Relaxed structures from a DFT study of an O vacancy near the interface of amorphous HfO2 on monolayer WSe2

They can include metastable forms and reference structures, such as a clean host or a free molecule. Learned potentials proposed many of the starting structures, and made any amorphous part.

A reaction's end (H10Hf50O103Se32W16, charge +2), relaxed in r2SCAN+rVV10:
211
Lattice="13.1978 0 0 0 11.4296 0 0 0 20.1295" pbc="T T T"
Se 8.65 0.663 1.548
Se 6.967 3.515 1.535
Se 10.311 3.512 1.55
Se 8.637 6.404 1.53
Se 2.005 0.649 1.615
Se 5.305 0.685 1.603
Se 11.941 0.664 1.586
Se 0.371 3.516 1.575
Se 3.637 3.49 1.596
Se 2.008 6.39 1.596
Se 5.279 6.384 1.555
Se 11.946 6.375 1.572
Se 0.376 9.239 1.59
Se 3.636 9.282 1.611
Se 6.998 9.269 1.561
Se 10.303 9.251 1.567
W 5.323 2.599 3.244
W 8.644 2.574 3.198
W 11.924 2.568 3.249
W 0.359 5.419 3.249
W 3.648 5.415 3.232
W 6.978 5.436 3.179
W 10.284 5.426 3.206
W 5.318 8.315 3.204
W 8.641 8.303 3.214
W 11.927 8.276 3.246
W 10.285 11.149 3.243
W 7 11.167 3.23
W 1.995 2.555 3.267
W 2.019 8.295 3.268
W 0.366 11.132 3.28
W 3.664 11.155 3.289
Se 7.019 3.548 4.848
Se 5.327 6.392 4.827
Se 8.622 6.38 4.848
Se 5.365 0.705 4.931
Se 8.639 0.691 4.896
Se 11.912 0.672 4.929
Se 0.349 3.53 4.927
Se 3.64 3.523 4.899
Se 10.262 3.537 4.887
Se 2.001 6.374 4.899
Se 11.903 6.371 4.912
Se 0.363 9.222 4.938
Se 3.692 9.23 4.927
Se 6.981 9.245 4.877
Se 10.274 9.238 4.908
Se 2.009 0.66 4.953
H 2.924 5.808 7.015
H 5.94 6.586 7.007
O 5.338 3.493 7.197
H 8.448 7.111 7.269
H 0.352 0.383 7.486
O 3.546 6.11 7.693
O 0.105 10.904 7.722
O 0.959 2.138 7.75
Hf 5.795 1.734 7.899
O 10.965 2.451 7.912
O 6.206 6.259 7.884
O 8.376 7.752 7.993
O 3.963 0.979 8.187
O 2.804 9.438 8.174
H 7.888 1.326 8.27
H 8.579 4.029 8.466
O 13.075 5.054 8.521
O 1.042 7.693 8.53
Hf 12.705 3.179 8.602
Hf 4.967 4.734 8.718
O 11.93 8.657 8.906
O 6.044 11.251 8.89
O 10.673 6.396 9.024
Hf 2.376 1.918 9.09
Hf 3.007 7.569 9.067
Hf 0.668 9.689 9.09
O 3.173 3.836 9.195
O 5.069 8.648 9.227
Hf 9.999 8.271 9.287
Hf 4.083 10.51 9.254
O 8.774 3.81 9.386
Hf 12.743 6.74 9.531
Hf 6.785 7.496 9.458
Hf 10.107 1.939 9.554
O 5.832 2.842 9.558
O 8.103 9.215 9.841
O 9.865 11.24 9.799
O 2.101 11.424 9.783
Hf 7.764 11.224 9.891
O 4.283 6.286 10.109
O 0.81 2.913 10.233
O 6.514 5.361 10.199
O 11.851 1.265 10.349
O 11.234 3.575 10.397
Hf 9.96 5.252 10.633
O 1.753 6.243 10.578
O 2.274 9.042 10.606
O 8.785 7.029 10.715
O 8.335 1.586 10.807
O 13.097 10.524 10.94
Hf 7.165 3.365 10.987
Hf 2.294 4.334 11.037
O 3.177 2.108 11.115
O 13.138 7.973 11.192
O 10.49 8.96 11.208
O 4.28 10.771 11.329
O 11.567 6.061 11.411
Hf 11.22 11.007 11.448
O 6.388 7.862 11.546
O 7.071 10.543 11.667
Hf 1.744 10.985 11.826
Hf 12.655 2.606 11.868
Hf 5.232 6.09 11.895
O 8.776 4.29 11.974
Hf 1.746 7.724 12.119
Hf 8.446 8.731 12.07
O 6.308 1.873 12.225
O 3.732 4.759 12.325
Hf 4.393 1.285 12.419
O 0.839 4.223 12.401
O 3.835 7.82 12.449
O 6.245 4.394 12.553
Hf 5.258 9.369 12.615
O 0.776 1.22 12.662
Hf 11.714 7.66 12.687
O 11.251 1.204 12.77
O 9.346 10.66 12.883
Hf 7.632 0.487 13.192
O 1.385 9.487 13.154
O 2.972 0.161 13.363
O 11.766 3.693 13.361
O 9.739 8.036 13.491
O 0.447 7.089 13.6
O 11.893 9.578 13.591
O 5.601 11.3 13.63
O 8.559 2.231 13.709
O 7.128 8.934 13.68
O 3.698 2.503 13.944
Hf 7.849 4.213 13.894
O 5.236 6.32 14.047
O 7.98 6.211 14.053
O 11.439 6.187 14.15
Hf 0.021 5.046 14.167
Hf 10.519 2.393 14.278
Hf 4.321 4.364 14.416
Hf 1.896 1.536 14.482
O 2.697 5.578 14.586
O 4.779 8.998 14.629
O 0.68 3.111 14.84
Hf 10.216 10.043 14.816
Hf 0.356 9.427 15.033
O 6.285 3.871 15.074
O 9.582 4.233 15.102
Hf 6.634 7.534 15.093
O 7.7 11.32 15.123
Hf 9.74 6.475 15.16
O 10.182 0.658 15.316
Hf 3.48 7.275 15.28
O 1.245 11.235 15.44
Hf 5.604 10.719 15.586
O 2.025 8.574 15.786
O 10.185 8.331 15.924
O 11.945 10.334 15.969
O 11.497 2.588 16.111
O 13.145 5.181 16.171
O 7.953 6.825 16.421
O 5.19 7.08 16.404
O 2.308 2.07 16.469
O 4.249 3.968 16.498
O 6.667 9.329 16.593
O 6.077 1.11 16.651
O 4.006 11.056 16.825
O 8.147 2.829 16.87
Hf 0.242 3.204 16.913
O 12.846 8.018 16.878
Hf 8.319 0.753 16.963
Hf 11.409 0.558 17.148
Hf 6.218 3.39 17.078
O 10.203 5.798 17.072
O 2.94 6.579 17.091
O 9.636 10.566 17.127
Hf 10.095 3.701 17.287
Hf 1.957 0.142 17.425
O 0.094 1.179 17.595
Hf 10.824 8.865 17.8
Hf 12.372 6.099 17.941
Hf 1.666 8.003 17.854
O 9.975 1.651 18.014
O 6.458 5.134 18.036
Hf 3.23 3.119 18.075
O 11.903 4.071 18.185
Hf 4.738 6.479 18.243
Hf 8.173 6.42 18.323
O 1.384 9.95 18.324
Hf 5.091 0.502 18.442
O 1.433 3.77 18.359
O 7.331 0.033 18.557
O 8.866 8.358 18.577
Hf 7.08 9.413 18.565
O 5.241 2.582 18.655
O 11.758 10.513 18.681
O 3.125 1.136 18.789
O 9.005 4.562 18.931
O 0.799 6.608 18.904
O 6.464 7.481 18.91
O 3.6 8.087 18.924
H 12.701 10.395 18.913
O 11.228 7.354 18.95
O 3.64 4.962 19.136
H 2.719 5.276 19.248
H 4.097 8.919 19.158
O 5.259 10.084 19.159
H 8.492 3.988 19.517

A reaction's end (H10Hf50O103Se32W16, charge +2), relaxed in r2SCAN+rVV10:
211
Lattice="13.1978 0 0 0 11.4296 0 0 0 20.1295" pbc="T T T"
Se 6.878 3.46 1.524
Se 10.211 3.452 1.549
Se 5.193 6.331 1.542
Se 8.546 6.347 1.531
Se 1.904 0.581 1.589
Se 5.215 0.624 1.588
Se 8.558 0.602 1.552
Se 11.84 0.603 1.58
Se 3.534 3.434 1.567
Se 0.262 3.458 1.558
Se 1.91 6.331 1.583
Se 11.847 6.314 1.57
Se 0.277 9.175 1.58
Se 3.542 9.22 1.597
Se 6.911 9.209 1.562
Se 10.21 9.192 1.569
W 1.892 2.491 3.235
W 5.218 2.542 3.216
W 8.548 2.514 3.197
W 11.824 2.506 3.243
W 0.266 5.358 3.24
W 3.554 5.357 3.211
W 6.882 5.38 3.173
W 10.187 5.363 3.208
W 8.548 8.243 3.218
W 11.834 8.214 3.243
W 5.224 8.255 3.196
W 6.902 11.106 3.227
W 10.193 11.088 3.245
W 1.924 8.234 3.256
W 0.271 11.071 3.267
W 3.565 11.096 3.268
Se 6.907 3.483 4.829
Se 5.225 6.33 4.817
Se 8.525 6.319 4.85
Se 1.913 0.605 4.932
Se 8.539 0.626 4.895
Se 11.824 0.611 4.926
Se 5.26 0.654 4.912
Se 0.257 3.465 4.912
Se 3.526 3.46 4.862
Se 10.168 3.474 4.889
Se 1.913 6.311 4.89
Se 11.813 6.307 4.909
Se 0.272 9.164 4.931
Se 3.593 9.174 4.912
Se 6.882 9.184 4.876
Se 10.184 9.175 4.91
H 5.899 6.7 6.984
O 5.144 3.636 7.111
H 2.854 5.876 7.084
H 8.049 2.081 7.279
H 8.5 7.055 7.31
H 0.403 0.423 7.492
Hf 5.682 1.894 7.736
O 3.518 6.2 7.71
O 0.165 10.939 7.718
O 1.01 2.183 7.758
H 8.014 2.636 7.808
O 6.182 6.351 7.844
O 11.03 2.455 7.941
O 8.425 7.732 7.999
O 3.971 1.038 8.149
O 2.889 9.512 8.207
O 13.158 5.107 8.515
Hf 12.761 3.238 8.604
O 1.091 7.753 8.562
O 6.27 0.053 8.694
Hf 4.967 4.834 8.705
O 11.973 8.707 8.923
O 10.737 6.433 9.007
Hf 2.4 1.972 9.119
Hf 3.043 7.656 9.103
Hf 0.691 9.734 9.111
O 3.199 3.904 9.218
O 5.201 8.791 9.229
Hf 4.199 10.596 9.21
Hf 10.045 8.278 9.291
O 5.908 2.951 9.407
O 8.885 3.825 9.5
Hf 6.831 7.502 9.455
Hf 10.166 2.074 9.611
Hf 12.771 6.77 9.55
O 2.176 0.043 9.795
O 8.153 9.188 9.847
O 9.878 11.28 9.832
Hf 7.793 11.168 9.939
O 4.379 6.406 10.092
O 0.857 2.935 10.245
O 6.563 5.42 10.157
O 11.882 1.292 10.409
O 11.369 3.63 10.402
O 8.265 1.61 10.525
Hf 9.95 5.23 10.569
O 1.834 6.285 10.604
O 2.302 9.09 10.638
O 8.824 7.023 10.72
Hf 7.282 3.445 10.861
O 13.135 10.56 10.941
O 3.254 2.171 11.115
Hf 2.326 4.366 11.061
O 13.184 8.004 11.206
O 10.516 8.97 11.217
O 4.405 10.833 11.271
O 11.61 6.091 11.372
Hf 11.246 11.026 11.458
O 6.435 7.882 11.558
O 7.115 10.533 11.687
Hf 1.788 11.008 11.821
Hf 12.696 2.624 11.892
Hf 5.289 6.111 11.899
O 8.851 4.316 12.034
Hf 1.776 7.751 12.141
Hf 8.486 8.704 12.085
O 6.404 1.873 12.171
O 3.781 4.796 12.321
Hf 4.476 1.331 12.402
O 0.871 4.252 12.417
O 6.318 4.426 12.487
O 3.873 7.857 12.452
Hf 5.293 9.39 12.612
O 0.829 1.242 12.669
Hf 11.737 7.642 12.673
O 11.285 1.208 12.801
O 9.367 10.671 12.899
Hf 7.655 0.48 13.242
O 1.419 9.521 13.165
O 3.04 0.18 13.326
O 11.812 3.693 13.395
O 9.768 8.027 13.499
O 0.467 7.123 13.619
O 11.915 9.586 13.58
O 5.632 11.321 13.639
O 8.593 2.215 13.698
O 7.153 8.947 13.694
O 3.744 2.524 13.938
Hf 7.864 4.208 13.863
O 5.261 6.324 14.046
O 7.993 6.211 14.065
Hf 0.063 5.064 14.187
O 11.468 6.182 14.155
Hf 10.546 2.399 14.292
Hf 4.325 4.389 14.43
Hf 1.95 1.542 14.477
O 2.695 5.612 14.567
O 4.799 9.015 14.629
Hf 10.259 10.046 14.816
O 0.738 3.123 14.851
O 6.282 3.848 15.046
Hf 0.382 9.443 15.01
O 9.593 4.226 15.111
Hf 6.657 7.537 15.098
Hf 9.763 6.468 15.16
O 7.709 11.318 15.161
O 10.189 0.661 15.336
Hf 3.494 7.3 15.276
O 1.289 11.245 15.427
Hf 5.618 10.719 15.597
O 2.035 8.586 15.791
O 10.206 8.335 15.926
O 11.982 10.352 15.957
O 11.523 2.582 16.121
O 13.171 5.181 16.189
O 7.975 6.831 16.427
O 5.201 7.083 16.397
O 2.349 2.065 16.474
O 4.254 3.996 16.505
O 6.674 9.324 16.603
O 6.087 1.114 16.663
O 4.023 11.052 16.834
O 8.16 2.824 16.88
Hf 0.262 3.201 16.917
O 12.847 8.012 16.903
Hf 8.343 0.75 16.99
Hf 6.226 3.378 17.056
O 10.227 5.797 17.073
O 2.946 6.583 17.077
Hf 11.428 0.553 17.16
O 9.667 10.567 17.153
Hf 10.11 3.701 17.286
Hf 1.975 0.139 17.425
O 0.119 1.173 17.593
Hf 10.835 8.854 17.811
Hf 1.669 7.999 17.852
O 9.996 1.654 18.028
O 6.47 5.124 18.02
Hf 12.379 6.096 17.955
Hf 3.245 3.115 18.084
O 11.916 4.066 18.19
Hf 4.743 6.463 18.228
Hf 8.175 6.414 18.325
O 1.4 9.947 18.328
O 1.442 3.748 18.378
Hf 5.101 0.499 18.452
O 7.339 0.02 18.569
O 8.867 8.351 18.588
Hf 7.078 9.4 18.573
O 5.252 2.584 18.651
O 11.794 10.495 18.678
O 3.137 1.129 18.799
O 9.017 4.56 18.928
O 0.815 6.598 18.909
O 6.462 7.466 18.912
O 3.61 8.072 18.917
H 12.742 10.369 18.888
O 11.232 7.346 18.97
O 3.637 4.964 19.135
H 2.715 5.278 19.243
H 4.104 8.904 19.155
O 5.259 10.075 19.163
H 8.498 3.977 19.5

A reaction's end (H10Hf50O103Se32W16, charge +2), relaxed in r2SCAN+rVV10:
211
Lattice="13.1978 0 0 0 11.4296 0 0 0 20.1295" pbc="T T T"
Se 6.932 3.502 1.533
Se 5.244 6.373 1.55
Se 8.599 6.392 1.536
Se 1.963 0.633 1.606
Se 5.271 0.67 1.599
Se 8.612 0.65 1.556
Se 11.899 0.651 1.588
Se 0.325 3.502 1.572
Se 3.594 3.474 1.586
Se 10.269 3.497 1.556
Se 1.964 6.377 1.588
Se 11.903 6.362 1.574
Se 0.333 9.223 1.589
Se 10.264 9.237 1.573
Se 3.598 9.268 1.603
Se 6.964 9.256 1.563
W 5.283 2.586 3.235
W 8.602 2.562 3.206
W 0.32 5.406 3.247
W 3.606 5.402 3.22
W 6.937 5.42 3.178
W 10.244 5.41 3.211
W 5.279 8.302 3.2
W 8.6 8.289 3.22
W 11.889 8.262 3.25
W 10.246 11.135 3.247
W 6.96 11.152 3.234
W 1.953 2.539 3.257
W 11.882 2.554 3.252
W 1.98 8.281 3.262
W 0.328 11.118 3.276
W 3.624 11.142 3.28
Se 5.28 6.376 4.818
Se 8.579 6.362 4.848
Se 1.972 0.647 4.947
Se 5.319 0.694 4.924
Se 8.599 0.675 4.902
Se 11.877 0.657 4.93
Se 0.312 3.517 4.924
Se 3.596 3.51 4.886
Se 6.97 3.534 4.85
Se 10.224 3.521 4.896
Se 1.966 6.36 4.895
Se 11.867 6.355 4.915
Se 0.328 9.209 4.938
Se 3.651 9.218 4.92
Se 6.938 9.23 4.881
Se 10.235 9.222 4.914
H 5.825 6.617 6.988
H 2.818 5.741 7.099
O 5.244 3.515 7.186
H 8.479 6.973 7.27
H 0.333 0.391 7.51
O 1.026 2.18 7.723
O 3.487 6.087 7.707
O 0.067 10.932 7.792
Hf 5.731 1.777 7.891
O 11.129 2.377 7.915
O 6.12 6.291 7.855
O 8.395 7.664 7.945
H 9.912 11.316 7.899
O 3.923 0.946 8.173
H 7.66 1.395 8.188
O 2.788 9.426 8.166
O 13.167 5.133 8.479
Hf 12.789 3.263 8.56
O 1.047 7.715 8.588
Hf 4.953 4.74 8.727
O 9.632 11.365 8.824
O 11.934 8.658 8.933
O 5.973 11.241 8.888
O 10.711 6.386 9.002
Hf 2.382 1.904 9.101
Hf 3.01 7.561 9.076
Hf 0.662 9.701 9.144
O 3.154 3.824 9.231
Hf 9.99 8.247 9.236
O 5.042 8.62 9.236
Hf 4.046 10.493 9.258
Hf 6.791 7.478 9.416
Hf 10.083 2.053 9.514
O 8.85 3.734 9.531
O 5.821 2.874 9.56
Hf 12.741 6.747 9.566
O 8.073 9.194 9.73
Hf 7.725 11.196 9.72
O 2.117 11.408 9.796
O 4.253 6.244 10.137
O 0.772 2.815 10.237
O 6.546 5.391 10.153
O 11.38 3.559 10.339
Hf 9.947 5.187 10.556
O 1.726 6.224 10.645
O 2.308 9.045 10.62
O 11.408 1.099 10.713
O 8.838 7.042 10.664
O 8.403 1.401 10.755
Hf 7.284 3.362 10.896
O 13.18 10.576 11.004
O 3.211 2.069 11.134
Hf 2.308 4.314 11.07
O 10.376 9.219 11.093
O 13.128 8.016 11.231
O 11.583 6.048 11.388
O 4.29 10.765 11.351
O 6.413 7.84 11.523
O 7.172 10.505 11.623
Hf 12.64 2.541 11.916
Hf 5.271 6.061 11.884
Hf 11.412 10.87 11.892
Hf 1.861 10.985 11.856
O 8.837 4.338 12.03
Hf 8.479 8.704 12.02
Hf 1.765 7.737 12.129
O 6.386 1.863 12.176
O 3.76 4.731 12.34
Hf 4.461 1.301 12.435
O 0.861 4.133 12.424
O 6.32 4.392 12.481
O 3.853 7.826 12.471
Hf 5.308 9.355 12.595
O 0.886 1.222 12.66
Hf 11.757 7.539 12.732
O 9.42 10.682 13.004
Hf 7.685 0.476 13.126
O 11.524 1.1 13.18
O 1.392 9.495 13.188
O 11.77 3.696 13.339
O 9.777 7.858 13.334
O 3.061 0.15 13.42
O 0.486 7.018 13.579
O 11.883 9.552 13.585
O 5.685 11.294 13.605
O 8.642 2.21 13.68
O 7.18 8.9 13.662
Hf 7.868 4.182 13.869
O 3.734 2.502 13.96
O 5.247 6.296 14.041
O 7.966 6.177 14.091
Hf 0.088 5.007 14.193
O 11.505 6.143 14.237
Hf 10.569 2.426 14.366
Hf 4.315 4.371 14.434
Hf 1.936 1.525 14.492
O 2.684 5.584 14.586
O 4.826 9.003 14.614
O 0.688 3.082 14.869
O 6.277 3.825 15.039
Hf 10.101 10.194 14.965
O 9.59 4.245 15.13
Hf 9.745 6.468 15.144
Hf 6.655 7.521 15.083
Hf 0.339 9.471 15.059
O 7.786 11.272 15.111
Hf 3.488 7.292 15.254
O 10.083 0.784 15.519
O 1.269 11.25 15.472
Hf 5.653 10.718 15.568
O 2.022 8.582 15.769
O 10.145 8.377 15.866
O 11.918 10.469 15.925
O 11.537 2.626 16.189
O 0.024 5.177 16.204
O 7.979 6.834 16.429
O 5.196 7.091 16.384
O 2.324 2.094 16.5
O 4.255 3.996 16.514
O 6.138 1.118 16.619
O 6.693 9.334 16.594
O 12.823 8.094 16.834
O 4.049 11.082 16.809
O 8.169 2.871 16.896
Hf 8.334 0.808 16.962
Hf 0.287 3.208 16.953
Hf 6.231 3.411 17.056
O 10.255 5.826 17.07
O 2.953 6.597 17.071
O 9.632 10.562 17.176
Hf 11.421 0.592 17.259
Hf 10.119 3.734 17.335
Hf 1.988 0.163 17.449
O 0.122 1.188 17.656
Hf 1.692 8.028 17.834
Hf 10.829 8.845 17.783
Hf 12.388 6.103 17.932
O 6.458 5.151 18.023
O 9.982 1.694 18.099
Hf 3.262 3.128 18.105
O 11.932 4.106 18.234
Hf 4.743 6.497 18.224
Hf 8.158 6.435 18.333
O 1.398 9.965 18.326
Hf 5.133 0.504 18.426
O 1.463 3.761 18.419
O 7.344 0.046 18.561
O 5.279 2.584 18.635
O 8.881 8.35 18.588
Hf 7.108 9.432 18.562
O 11.783 10.473 18.684
O 3.168 1.137 18.805
O 0.816 6.643 18.875
O 6.464 7.499 18.904
O 3.609 8.112 18.898
H 12.728 10.34 18.905
O 9.015 4.6 18.953
O 11.273 7.378 18.955
O 3.666 4.984 19.139
H 4.115 8.941 19.137
O 5.277 10.086 19.146
H 2.744 5.286 19.273
H 8.512 4.019 19.541

A reaction's end (H10Hf50O103Se32W16, charge +2), relaxed in r2SCAN+rVV10:
211
Lattice="13.1978 0 0 0 11.4296 0 0 0 20.1295" pbc="T T T"
Se 6.889 3.442 1.535
Se 8.556 6.328 1.539
Se 1.917 0.562 1.597
Se 5.226 0.607 1.596
Se 8.569 0.582 1.558
Se 11.852 0.583 1.586
Se 0.274 3.441 1.567
Se 3.546 3.417 1.577
Se 10.223 3.434 1.556
Se 1.925 6.311 1.599
Se 5.204 6.31 1.553
Se 11.863 6.291 1.586
Se 0.29 9.154 1.59
Se 3.553 9.199 1.608
Se 6.919 9.19 1.57
Se 10.222 9.172 1.577
W 1.903 2.472 3.243
W 5.229 2.522 3.226
W 8.56 2.493 3.205
W 11.835 2.487 3.25
W 3.567 5.338 3.225
W 10.198 5.344 3.217
W 6.893 5.362 3.184
W 5.235 8.235 3.206
W 8.559 8.224 3.224
W 6.913 11.088 3.234
W 0.28 5.337 3.254
W 1.935 8.215 3.268
W 11.846 8.196 3.253
W 0.282 11.052 3.275
W 3.577 11.078 3.277
W 10.204 11.069 3.252
Se 6.92 3.46 4.838
Se 5.239 6.311 4.829
Se 1.925 0.585 4.94
Se 5.272 0.633 4.921
Se 8.551 0.606 4.903
Se 11.835 0.592 4.933
Se 0.268 3.444 4.921
Se 3.536 3.438 4.873
Se 10.18 3.454 4.897
Se 1.925 6.293 4.903
Se 8.537 6.301 4.86
Se 11.824 6.288 4.92
Se 0.283 9.147 4.941
Se 3.606 9.155 4.921
Se 6.894 9.166 4.883
Se 10.195 9.157 4.917
H 5.92 6.708 6.987
O 5.156 3.651 7.118
H 2.877 5.87 7.069
H 8.078 2.089 7.286
H 8.509 7.073 7.317
H 0.41 0.432 7.49
Hf 5.705 1.909 7.737
O 3.529 6.196 7.706
O 0.167 10.947 7.708
O 1.015 2.198 7.76
H 8.049 2.646 7.813
O 6.196 6.362 7.851
O 11.037 2.457 7.957
O 8.432 7.749 8.006
O 3.99 1.059 8.143
O 2.923 9.519 8.172
O 13.158 5.116 8.515
O 1.099 7.766 8.55
Hf 12.766 3.245 8.615
O 6.283 0.065 8.701
Hf 4.979 4.847 8.712
O 11.976 8.723 8.92
O 10.741 6.447 9.009
Hf 2.416 1.991 9.108
Hf 3.055 7.674 9.076
Hf 0.696 9.747 9.106
O 3.218 3.911 9.242
O 5.221 8.809 9.228
Hf 4.212 10.607 9.197
Hf 10.051 8.293 9.299
O 5.919 2.962 9.413
O 8.898 3.838 9.508
Hf 12.776 6.784 9.541
Hf 6.839 7.517 9.461
Hf 10.179 2.075 9.631
O 2.185 0.049 9.748
O 8.161 9.197 9.86
O 9.892 11.286 9.857
Hf 7.804 11.178 9.95
O 4.382 6.427 10.088
O 6.565 5.431 10.163
O 0.868 2.95 10.252
O 11.897 1.303 10.425
O 11.379 3.642 10.417
O 8.273 1.623 10.521
Hf 9.958 5.242 10.574
O 1.827 6.295 10.599
O 2.324 9.1 10.601
O 8.832 7.032 10.734
Hf 7.294 3.456 10.864
O 13.173 10.591 10.932
O 3.239 2.125 11.118
Hf 2.317 4.388 11.068
O 13.187 8.033 11.189
O 10.521 8.974 11.223
O 4.385 10.842 11.273
O 11.625 6.108 11.369
Hf 11.279 11.023 11.482
O 6.436 7.892 11.563
O 7.113 10.541 11.694
Hf 1.838 11.085 11.78
Hf 12.7 2.647 11.904
Hf 5.29 6.12 11.896
O 8.862 4.325 12.042
Hf 1.782 7.777 12.107
Hf 8.487 8.714 12.099
O 6.424 1.882 12.174
O 3.783 4.802 12.32
Hf 4.499 1.348 12.411
O 0.872 4.277 12.432
O 3.87 7.866 12.444
O 6.325 4.437 12.49
Hf 5.287 9.397 12.615
O 0.845 1.271 12.673
Hf 11.742 7.655 12.667
O 11.295 1.22 12.808
O 9.363 10.671 12.912
O 1.464 9.578 13.11
O 3.058 0.215 13.334
Hf 7.666 0.48 13.256
O 11.828 3.703 13.423
O 9.781 8.054 13.521
O 11.923 9.638 13.508
O 0.476 7.171 13.607
O 5.636 11.329 13.64
O 8.594 2.22 13.707
O 7.138 8.946 13.704
O 3.769 2.555 13.937
Hf 7.869 4.217 13.867
O 5.256 6.336 14.04
O 8.004 6.221 14.075
Hf 0.076 5.093 14.219
O 11.479 6.2 14.157
Hf 10.55 2.401 14.299
Hf 4.333 4.419 14.444
Hf 1.977 1.59 14.476
O 2.681 5.627 14.57
O 4.766 9.029 14.629
Hf 10.279 10.032 14.827
O 0.756 3.159 14.874
Hf 0.436 9.541 14.892
O 6.286 3.865 15.057
O 9.595 4.225 15.116
Hf 6.65 7.537 15.11
Hf 9.774 6.465 15.178
O 7.701 11.312 15.172
O 10.188 0.652 15.33
Hf 3.457 7.321 15.281
O 1.333 11.281 15.402
Hf 5.612 10.72 15.599
O 1.94 8.563 15.789
O 10.236 8.32 15.947
O 12.033 10.36 15.898
O 11.521 2.569 16.125
O 13.136 5.191 16.229
O 7.972 6.836 16.436
O 5.171 7.074 16.388
O 2.369 2.067 16.478
O 4.253 4.016 16.517
O 6.649 9.31 16.605
O 6.077 1.109 16.67
O 4.019 11.042 16.841
O 8.158 2.799 16.885
Hf 0.246 3.205 16.932
Hf 8.354 0.726 16.996
Hf 11.436 0.523 17.147
Hf 6.227 3.371 17.06
O 10.205 5.774 17.09
O 2.908 6.599 17.077
O 12.751 7.956 17.088
O 9.703 10.538 17.125
Hf 10.099 3.679 17.296
Hf 1.981 0.137 17.425
O 0.126 1.159 17.577
Hf 1.605 7.979 17.874
Hf 10.832 8.796 17.858
O 10.001 1.621 18.024
O 6.468 5.118 18.019
Hf 3.24 3.115 18.09
Hf 12.348 6.065 18.059
O 11.895 4.02 18.218
Hf 4.721 6.456 18.223
Hf 8.177 6.401 18.335
O 1.393 9.941 18.322
O 1.432 3.729 18.394
Hf 5.096 0.495 18.458
O 8.834 8.352 18.599
Hf 7.042 9.378 18.582
O 7.342 11.423 18.564
O 5.246 2.582 18.655
O 11.81 10.459 18.659
O 3.132 1.124 18.803
H 12.764 10.335 18.847
O 9 4.534 18.937
O 6.438 7.446 18.916
O 3.581 8.053 18.925
O 0.814 6.562 18.973
O 11.119 7.26 19.047
O 3.617 4.967 19.14
H 4.063 8.886 19.172
O 5.238 10.076 19.179
H 2.695 5.281 19.256
H 8.475 3.955 19.507
